Relaxed crystal structures

La3NbO7 (Pnma), relaxed in HSE06:
{"group": "Pnma", "cell": {"a": 7.741, "b": 11.104, "c": 7.738}, "sites": [["La", "4c", 0.0092, 0.25, 0.2128], ["La", "8d", 0.2496, 0.5234, 0.045], ["Nb", "4c", 0.5066, 0.25, 0.7521], ["O", "4c", 0.2454, 0.25, 0.6824], ["O", "8d", 0.0313, 0.1295, 0.9477], ["O", "8d", 0.0385, 0.6182, 0.4062], ["O", "8d", 0.2541, 0.1179, 0.2721]]}

KNbSi2O7 (P4bm), relaxed in HSE06:
{"group": "P4bm", "cell": {"a": 8.76, "c": 8.183}, "sites": [["K", "4c", 0.1786, 0.6786, 0], ["Nb", "2a", 0, 0, 0.2256], ["Nb", "2a", 0, 0, 0.7284], ["Si", "4c", 0.376, 0.876, 0.3118], ["Si", "4c", 0.3758, 0.8758, 0.7023], ["O", "2a", 0, 0, 0.01], ["O", "2a", 0, 0, 0.5139], ["O", "2b", 0.5, 0, 0.2409], ["O", "2b", 0.5, 0, 0.7731], ["O", "4c", 0.3801, 0.8801, 0.507], ["O", "8d", 0.0769, 0.2113, 0.2425], ["O", "8d", 0.0762, 0.2109, 0.7713]]}

BaTi2Nb2O6 (I4/mmm), relaxed in HSE06:
{"group": "I4/mmm", "cell": {"a": 5.793, "c": 16.383}, "sites": [["Ba", "4d", 0, 0.5, 0.25], ["Ti", "4e", 0, 0, 0.1232], ["Ti", "4e", 0, 0, 0.3625], ["Nb", "8h", 0.2401, 0.2401, 0], ["O", "4c", 0, 0.5, 0], ["O", "4e", 0, 0, 0.2513], ["O", "16m", 0.2551, 0.2551, 0.1274]]}
